Relaxed structures: ZnAlAsSe

In ZnAlAsSe, every Zn atom was replaced by Mg or Ni. Each began in the structure of ZnAlAsSe, and the atoms and the lattice relaxed within its symmetry.

ZnAlAsSe (R3m), relaxed in PBEsol (our DFT code):
{"group": "R3m", "cell": {"a": 4.0, "c": 19.555}, "sites": [["Al", "3a", 0, 0, 0.4961], ["As", "3a", 0, 0, 0.123], ["Se", "3a", 0, 0, 0.6211], ["Zn", "3a", 0, 0, 0.9996]]}

ZnAlAsSe (R3m), relaxed in BEEF-vdW (VASP):
{"group": "R3m", "cell": {"a": 4.071, "c": 19.949}, "sites": [["Al", "3a", 0, 0, 0.4961], ["As", "3a", 0, 0, 0.1238], ["Se", "3a", 0, 0, 0.6198], ["Zn", "3a", 0, 0, 0.0002]]}

MgAlAsSe (R3m), relaxed in BEEF-vdW (VASP):
{"group": "R3m", "cell": {"a": 4.124, "c": 20.631}, "sites": [["Al", "3a", 0, 0, 0.503], ["As", "3a", 0, 0, 0.8736], ["Mg", "3a", 0, 0, 0.0009], ["Se", "3a", 0, 0, 0.3826]]}

MgAlAsSe (R3m), relaxed in r2SCAN (our DFT code):
{"group": "R3m", "cell": {"a": 4.076, "c": 20.411}, "sites": [["Al", "3a", 0, 0, 0.4968], ["As", "3a", 0, 0, 0.1266], ["Mg", "3a", 0, 0, 0.9993], ["Se", "3a", 0, 0, 0.6171]]}

NiAlAsSe (R3m), relaxed in BEEF-vdW (VASP):
{"group": "R3m", "cell": {"a": 4.027, "c": 18.409}, "sites": [["Al", "3a", 0, 0, 0.5025], ["As", "3a", 0, 0, 0.8801], ["Ni", "3a", 0, 0, 0.0092], ["Se", "3a", 0, 0, 0.3682]]}

NiAlAsSe (R3m), relaxed in r2SCAN (our DFT code):
{"group": "R3m", "cell": {"a": 3.969, "c": 18.047}, "sites": [["Al", "3a", 0, 0, 0.5026], ["As", "3a", 0, 0, 0.8807], ["Ni", "3a", 0, 0, 0.0098], ["Se", "3a", 0, 0, 0.367]]}

NiAlAsSe (R3m), held on the lattice of ZnAlAsSe, spin-polarized, relaxed in PBEsol (our DFT code):
{"group": "R3m", "cell": {"a": 4.0, "c": 19.553}, "sites": [["Al", "3a", 0, 0, 0.5023], ["As", "3a", 0, 0, 0.8826], ["Ni", "3a", 0, 0, 0.0047], ["Se", "3a", 0, 0, 0.3705]]}

NiAlAsSe (R3m), held on the lattice of ZnAlAsSe, spin-polarized, relaxed in BEEF-vdW (VASP) (doubtful):
{"group": "R3m", "cell": {"a": 4.072, "c": 19.948}, "sites": [["Al", "3a", 0, 0, 0.4974], ["As", "3a", 0, 0, 0.12], ["Ni", "3a", 0, 0, 0.9958], ["Se", "3a", 0, 0, 0.6267]]}

NiAlAsSe (R3m), held on the lattice of ZnAlAsSe, spin-polarized, relaxed in r2SCAN (our DFT code) (doubtful):
{"group": "R3m", "cell": {"a": 4.01, "c": 19.628}, "sites": [["Al", "3a", 0, 0, 0.4972], ["As", "3a", 0, 0, 0.1202], ["Ni", "3a", 0, 0, 0.9961], ["Se", "3a", 0, 0, 0.6264]]}
